Relaxed structures: CdSnPAs

In CdSnPAs, one As atom in 10 was replaced by Si or Ge. All runs used one cell of 40 atoms, in which the atoms and the lattice relaxed.

CdSnPAs (I212121), relaxed in r2SCAN+D3(BJ) (our DFT code):
{"group": "I2_12_12_1", "cell": {"a": 5.966, "b": 6.031, "c": 11.762}, "sites": [["As", "4a", 0.2482, 0.5, 0.75], ["Cd", "4c", 0, 0.25, 0.8843], ["P", "4b", 0.25, 0.0124, 0.5], ["Sn", "4c", 0, 0.25, 0.3763]]}

CdSnPAs (I212121), relaxed in optB88-vdW (CP2K):
{"group": "I2_12_12_1", "cell": {"a": 6.095, "b": 6.177, "c": 12.016}, "sites": [["As", "4a", 0.246, 0, 0.25], ["Cd", "4c", 0, 0.25, 0.1158], ["P", "4b", 0.25, 0.4878, 0.5], ["Sn", "4c", 0, 0.25, 0.6239]]}

Si substituting for As in CdSnPAs (I212121), 1 in 10, relaxed in r2SCAN (our DFT code):
40
Lattice="8.9997 -3.0304 -5.9128 -8.9992 3.0178 -5.9055 2.9997 9.0647 -5.8997" pbc="T T T"
Cd 3.006 7.568 -16.346
As 4.491 6.043 -14.763
As 1.509 9.061 -14.742
Sn -0.004 7.533 -13.261
Sn 6.006 7.559 -13.271
Cd 3.01 4.517 -13.183
Cd -2.996 10.568 -13.187
P 4.507 2.925 -11.821
P 1.498 6.091 -11.8
P 7.498 6.102 -11.815
P -1.496 8.987 -11.806
Cd 0.03 4.465 -10.404
Cd 5.983 4.526 -10.443
Sn 3.008 7.538 -10.353
Sn 2.959 1.551 -10.332
Sn -3.003 7.552 -10.346
As 4.502 -0.003 -8.882
As -4.496 3.016 -8.865
Si 1.455 3.013 -8.861
As 7.485 3.011 -8.858
As -1.477 6.032 -8.874
As 1.496 9.05 -8.855
As 4.507 6.032 -8.843
Sn -2.985 4.53 -7.363
Sn 2.95 4.487 -7.394
Cd 5.972 1.506 -7.28
Cd 0.031 1.559 -7.323
Cd 0.003 7.535 -7.266
P 1.49 -0.065 -5.922
P 7.497 -0.078 -5.922
P -7.479 3.091 -5.913
P -1.498 3.087 -5.896
P 4.5 3.107 -5.902
P 1.52 5.976 -5.89
Sn 6.004 -1.524 -4.458
Cd -2.998 1.502 -4.524
Cd 3.002 1.507 -4.541
Sn 0.005 4.54 -4.448
As 1.509 3.021 -2.952
Sn 0.005 1.501 -1.458

Si substituting for As in CdSnPAs (I212121), 1 in 10, relaxed in PBEsol (our DFT code) (doubtful: it relaxed to a cell whose proportions differ from the given one's by over 8%):
40
Lattice="8.9273 -3.0086 -5.8985 -8.927 2.9954 -5.8912 2.9751 8.9971 -5.8848" pbc="T T T"
Cd 2.981 7.513 -16.317
As 4.426 5.999 -14.727
As 1.525 8.993 -14.705
Sn -0.004 7.475 -13.233
Sn 5.957 7.503 -13.242
Cd 2.987 4.483 -13.141
Cd -2.972 10.488 -13.144
P 4.47 2.918 -11.79
P 1.487 6.026 -11.771
P 7.438 6.039 -11.786
P -1.483 8.936 -11.776
Cd 0.026 4.434 -10.397
Cd 5.935 4.493 -10.427
Sn 2.931 1.544 -10.299
Sn -2.981 7.495 -10.316
Sn 2.986 7.479 -10.323
As 4.491 -0.001 -8.863
As -1.436 5.986 -8.854
As -4.487 2.993 -8.842
Si 1.409 2.99 -8.839
As 7.396 2.987 -8.837
As 4.498 5.984 -8.819
As 1.458 8.981 -8.832
Sn 2.923 4.449 -7.384
Cd 0.027 1.543 -7.289
Cd 5.922 1.493 -7.253
Sn -2.96 4.497 -7.349
Cd 0.003 7.478 -7.238
P 7.436 -0.059 -5.91
P 1.478 -0.047 -5.907
P -1.486 3.046 -5.88
P -7.416 3.054 -5.897
P 4.462 3.067 -5.889
P 1.511 5.947 -5.877
Cd -2.974 1.49 -4.522
Cd 2.978 1.495 -4.539
Sn 5.956 -1.512 -4.444
Sn 0.006 4.507 -4.434
As 1.525 2.999 -2.945
Sn 0.006 1.489 -1.458

Si substituting for As in CdSnPAs (I212121), 1 in 10, relaxed in r2SCAN+D3(BJ) (our DFT code):
40
Lattice="8.9508 -3.0146 -5.8822 -8.9499 3.0019 -5.8745 2.9836 9.0176 -5.8689" pbc="T T T"
Cd 2.991 7.53 -16.263
As 4.463 6.012 -14.685
As 1.506 9.013 -14.664
Sn -0.004 7.493 -13.193
Sn 5.973 7.52 -13.203
Cd 2.994 4.494 -13.111
Cd -2.978 10.514 -13.116
P 4.483 2.91 -11.76
P 7.457 6.069 -11.753
P 1.489 6.056 -11.739
P -1.487 8.942 -11.744
Cd 0.029 4.441 -10.355
Cd 5.951 4.502 -10.392
Sn 2.943 1.545 -10.276
Sn -2.987 7.513 -10.29
Sn 2.992 7.497 -10.297
As 4.482 -0.003 -8.837
As -4.475 3 -8.819
Si 1.443 2.997 -8.815
As 7.439 2.995 -8.813
As -1.463 6.001 -8.829
As 4.487 6.001 -8.796
As 1.485 9.002 -8.808
Sn 2.934 4.464 -7.358
Cd 0.03 1.551 -7.281
Sn -2.967 4.506 -7.327
Cd 5.938 1.499 -7.239
Cd 0.003 7.495 -7.225
P 1.481 -0.063 -5.891
P 7.455 -0.075 -5.893
P -7.437 3.073 -5.882
P -1.49 3.068 -5.864
P 4.475 3.09 -5.872
P 1.513 5.947 -5.858
Cd -2.981 1.493 -4.503
Cd 2.985 1.499 -4.521
Sn 5.972 -1.516 -4.434
Sn 0.005 4.517 -4.424
As 1.505 3.005 -2.936
Sn 0.005 1.493 -1.451

Si substituting for As in CdSnPAs (I212121), 1 in 10, relaxed in HSE06 (VASP):
40
Lattice="9.0023 -3.026 -5.9104 -9.0018 3.0135 -5.9032 2.9993 9.0481 -5.8973" pbc="T T T"
Cd 3.011 7.553 -16.331
As 4.508 6.032 -14.757
As 1.497 9.041 -14.74
Sn 6.007 7.545 -13.26
Cd 3.01 4.507 -13.189
Sn -0.003 7.519 -13.246
Cd -2.996 10.546 -13.195
P 4.508 2.913 -11.816
P 1.501 6.084 -11.793
P 7.498 6.097 -11.809
P -1.494 8.965 -11.8
Cd 0.013 4.461 -10.397
Cd 5.984 4.517 -10.428
Sn 3.008 7.526 -10.355
Sn 2.959 1.548 -10.338
Sn -3.004 7.54 -10.348
As 4.489 -0.002 -8.878
As -4.482 3.011 -8.862
Si 1.471 3.008 -8.859
As 7.503 3.007 -8.854
As -1.492 6.022 -8.867
As 1.51 9.035 -8.852
As 4.492 6.02 -8.842
Sn -2.988 4.522 -7.353
Sn 2.95 4.478 -7.382
Cd 5.973 1.505 -7.288
Cd 0.015 1.552 -7.322
Cd 0.004 7.523 -7.273
P 1.493 -0.07 -5.922
P 7.497 -0.09 -5.923
P -7.48 3.09 -5.913
P -1.501 3.092 -5.89
P 4.502 3.108 -5.899
P 1.521 5.96 -5.886
Sn 6.005 -1.523 -4.462
Cd -3 1.501 -4.51
Cd 3.003 1.504 -4.528
Sn 0.006 4.534 -4.451
As 1.495 3.015 -2.951
Sn 0.006 1.496 -1.452

Si substituting for As in CdSnPAs (I212121), 1 in 10, relaxed in optB88-vdW (CP2K):
40
Lattice="9.1236 -3.0901 -6.017 -9.1323 3.0749 -6.0224 3.0361 9.2334 -6.0059" pbc="T T T"
Cd 3.033 7.705 -16.653
As 4.523 6.156 -15.034
As 1.538 9.231 -15.017
Sn -0.013 7.67 -13.505
Sn 6.085 7.694 -13.52
Cd 3.042 4.596 -13.425
Cd -3.054 10.76 -13.431
P 4.555 2.981 -12.031
P 1.511 6.199 -12.013
P 7.596 6.21 -12.03
P -1.528 9.157 -12.026
Cd 0.006 4.547 -10.597
Cd 6.062 4.607 -10.636
Sn 2.989 1.567 -10.515
Sn -3.06 7.694 -10.538
Sn 3.043 7.677 -10.538
As 4.584 -0.004 -9.047
As -4.587 3.069 -9.03
Si 1.465 3.075 -9.028
As 7.57 3.069 -9.017
As -1.494 6.148 -9.039
As 4.577 6.139 -9.007
As 1.494 9.222 -9.019
Cd 0.015 1.578 -7.453
Sn -3.041 4.616 -7.504
Sn 2.984 4.567 -7.528
Cd 6.056 1.535 -7.409
Cd -0.004 7.675 -7.402
P 1.511 -0.062 -6.038
P 7.598 -0.081 -6.027
P -7.593 3.148 -6.028
P -1.519 3.152 -6.013
P 4.558 3.158 -6.008
P 1.536 6.089 -6.002
Cd -3.039 1.527 -4.62
Cd 3.042 1.53 -4.621
Sn 6.083 -1.555 -4.532
Sn 0.004 4.628 -4.523
As 1.546 3.078 -3.007
Sn 0.004 1.531 -1.489

Ge substituting for As in CdSnPAs (I212121), 1 in 10, relaxed in r2SCAN (our DFT code):
40
Lattice="8.9967 -3.0383 -5.9186 -8.9985 3.0202 -5.9121 2.9976 9.0766 -5.901" pbc="T T T"
Cd 3.011 7.579 -16.36
As 4.489 6.05 -14.773
As 1.505 9.067 -14.758
Sn -0.007 7.539 -13.274
Sn 6.006 7.562 -13.281
Cd 3.014 4.511 -13.196
Cd -2.992 10.572 -13.205
P 4.508 2.919 -11.833
P 1.509 6.101 -11.82
P 7.495 6.105 -11.82
P -1.492 8.997 -11.815
Cd -0.013 4.509 -10.465
Cd 5.98 4.523 -10.453
Sn 2.956 1.54 -10.35
Sn 3.011 7.54 -10.352
Sn -3.003 7.566 -10.352
As 4.501 -0.009 -8.892
As -4.491 3.018 -8.874
Ge 1.401 3.015 -8.87
As 7.481 3.011 -8.862
As -1.475 6.05 -8.875
As 1.498 9.059 -8.862
As 4.508 6.03 -8.848
Sn -2.982 4.535 -7.373
Sn 2.948 4.495 -7.388
Cd -0.009 1.514 -7.276
Cd 5.962 1.508 -7.289
Cd 0.009 7.547 -7.264
P 1.502 -0.075 -5.915
P 7.488 -0.089 -5.941
P -7.473 3.086 -5.931
P -1.501 3.101 -5.89
P 4.503 3.114 -5.902
P 1.524 5.99 -5.883
Sn 6.001 -1.527 -4.463
Cd -2.998 1.501 -4.527
Cd 3.008 1.513 -4.541
Sn 0.009 4.552 -4.445
As 1.511 3.025 -2.953
Sn 0.009 1.498 -1.464

Ge substituting for As in CdSnPAs (I212121), 1 in 10, relaxed in PBEsol (our DFT code) (doubtful: it relaxed to a cell whose proportions differ from the given one's by over 8%):
40
Lattice="8.9264 -3.0131 -5.9067 -8.926 2.9989 -5.8988 2.9754 9.0103 -5.8919" pbc="T T T"
Cd 2.992 7.531 -16.34
As 4.427 6.011 -14.747
As 1.525 9.005 -14.73
Sn -0.003 7.487 -13.255
Sn 5.961 7.511 -13.26
Cd 2.998 4.482 -13.162
Cd -2.963 10.495 -13.169
P 4.476 2.917 -11.808
P 1.503 6.043 -11.802
P 7.439 6.047 -11.8
P -1.476 8.948 -11.791
Cd -0.011 4.486 -10.467
Cd 5.938 4.495 -10.442
Sn 2.929 1.542 -10.323
Sn -2.976 7.511 -10.328
Sn 2.992 7.484 -10.327
As 4.487 -0.001 -8.877
As -4.48 2.997 -8.853
Ge 1.344 2.992 -8.851
As -1.431 6.004 -8.86
As 7.394 2.99 -8.846
As 4.5 5.983 -8.827
As 1.46 8.991 -8.846
Sn -2.953 4.504 -7.361
Sn 2.92 4.457 -7.385
Cd 5.914 1.497 -7.267
Cd -0.009 1.498 -7.239
Cd 0.012 7.492 -7.24
P 1.493 -0.058 -5.897
P 7.43 -0.068 -5.933
P -7.408 3.051 -5.918
P -1.489 3.061 -5.874
P 4.467 3.077 -5.894
P 1.517 5.962 -5.874
Sn 5.956 -1.513 -4.452
Cd -2.975 1.492 -4.523
Cd 2.989 1.503 -4.54
Sn 0.012 4.52 -4.434
As 1.528 3.004 -2.948
Sn 0.011 1.486 -1.466

Ge substituting for As in CdSnPAs (I212121), 1 in 10, relaxed in r2SCAN+D3(BJ) (our DFT code):
40
Lattice="8.9511 -3.0189 -5.8892 -8.9501 3.0053 -5.8808 2.9842 9.0298 -5.8748" pbc="T T T"
Cd 3.001 7.546 -16.282
As 4.465 6.023 -14.701
As 1.505 9.023 -14.686
Sn -0.003 7.504 -13.212
Sn 5.978 7.528 -13.218
Cd 3.003 4.492 -13.129
Cd -2.97 10.521 -13.137
P 4.489 2.909 -11.776
P 1.504 6.072 -11.765
P 7.459 6.076 -11.764
P -1.481 8.953 -11.757
Cd -0.006 4.489 -10.419
Cd 5.953 4.504 -10.405
Sn 2.943 1.542 -10.297
Sn -2.984 7.529 -10.299
Sn 2.999 7.502 -10.301
As 4.48 -0.003 -8.848
As -4.469 3.005 -8.828
Ge 1.387 2.999 -8.825
As 7.439 2.997 -8.82
As -1.459 6.018 -8.833
As 4.491 6.001 -8.803
As 1.487 9.012 -8.82
Sn 2.933 4.472 -7.358
Cd 5.932 1.502 -7.251
Sn -2.961 4.512 -7.338
Cd -0.004 1.509 -7.235
Cd 0.012 7.508 -7.226
P 1.495 -0.072 -5.882
P 7.45 -0.084 -5.913
P -7.431 3.071 -5.9
P -1.493 3.082 -5.858
P 4.48 3.099 -5.875
P 1.519 5.961 -5.855
Cd -2.982 1.495 -4.504
Cd 2.994 1.507 -4.521
Sn 5.972 -1.517 -4.44
Sn 0.01 4.529 -4.423
As 1.507 3.01 -2.939
Sn 0.009 1.49 -1.459

Ge substituting for As in CdSnPAs (I212121), 1 in 10, relaxed in HSE06 (VASP):
40
Lattice="9 -3.0399 -5.9187 -9.0023 3.0148 -5.9093 2.996 9.0601 -5.8942" pbc="T T T"
Cd 3.014 7.556 -16.34
As 4.505 6.031 -14.765
As 1.491 9.044 -14.754
Sn -0.007 7.519 -13.256
Sn 6.005 7.543 -13.268
Cd 3.013 4.495 -13.201
Cd -2.996 10.547 -13.21
P 4.51 2.9 -11.83
P 1.509 6.088 -11.808
P 7.494 6.096 -11.813
P -1.492 8.97 -11.807
Cd -0.039 4.499 -10.455
Sn 2.962 1.522 -10.361
Cd 5.981 4.507 -10.437
Sn 3.008 7.525 -10.351
Sn -3.005 7.553 -10.35
As 4.492 -0.016 -8.889
As -4.479 3.009 -8.873
Ge 1.424 3.008 -8.87
As 7.501 3.003 -8.857
As -1.492 6.038 -8.865
As 1.512 9.043 -8.855
As 4.493 6.015 -8.848
Sn -2.988 4.525 -7.364
Sn 2.951 4.488 -7.367
Cd -0.032 1.508 -7.277
Cd 5.963 1.504 -7.298
Cd 0.009 7.536 -7.266
P 1.503 -0.082 -5.921
P 7.488 -0.108 -5.944
P -7.474 3.083 -5.932
P -1.504 3.108 -5.883
P 4.507 3.113 -5.896
P 1.524 5.974 -5.876
Sn 6 -1.531 -4.469
Cd -2.999 1.496 -4.514
Cd 3.007 1.507 -4.529
Sn 0.009 4.546 -4.444
As 1.498 3.018 -2.952
Sn 0.011 1.494 -1.458

Ge substituting for As in CdSnPAs (I212121), 1 in 10, relaxed in optB88-vdW (CP2K):
40
Lattice="9.1295 -3.0972 -6.0301 -9.1391 3.0772 -6.0345 3.036 9.2398 -6.0145" pbc="T T T"
Cd 3.049 7.715 -16.688
As 4.526 6.159 -15.063
As 1.538 9.232 -15.054
Cd 3.056 4.585 -13.456
Sn -0.01 7.671 -13.533
Sn 6.091 7.692 -13.547
Cd -3.05 10.75 -13.466
P 4.566 2.972 -12.058
P 7.601 6.21 -12.051
P 1.532 6.205 -12.05
P -1.521 9.16 -12.048
Cd -0.056 4.607 -10.692
Cd 6.067 4.603 -10.656
Sn 2.99 1.557 -10.555
Sn -3.057 7.706 -10.552
Sn 3.051 7.675 -10.544
As 4.581 -0.007 -9.071
Ge 1.38 3.078 -9.053
As -4.585 3.068 -9.048
As 7.574 3.068 -9.029
As 4.578 6.126 -9.02
As -1.492 6.166 -9.044
As 1.495 9.224 -9.037
Sn -3.039 4.619 -7.523
Sn 2.983 4.566 -7.519
Cd -0.039 1.525 -7.394
Cd 6.048 1.534 -7.43
Cd 0.008 7.685 -7.402
P 7.594 -0.098 -6.061
P -7.587 3.139 -6.062
P 1.53 -0.073 -6.034
P -1.525 3.17 -6.005
P 4.571 3.164 -6.011
P 1.544 6.102 -5.996
Cd -3.043 1.528 -4.624
Cd 3.054 1.536 -4.624
Sn 6.087 -1.557 -4.545
Sn 0.01 4.642 -4.52
As 1.55 3.08 -3.012
Sn 0.011 1.524 -1.501
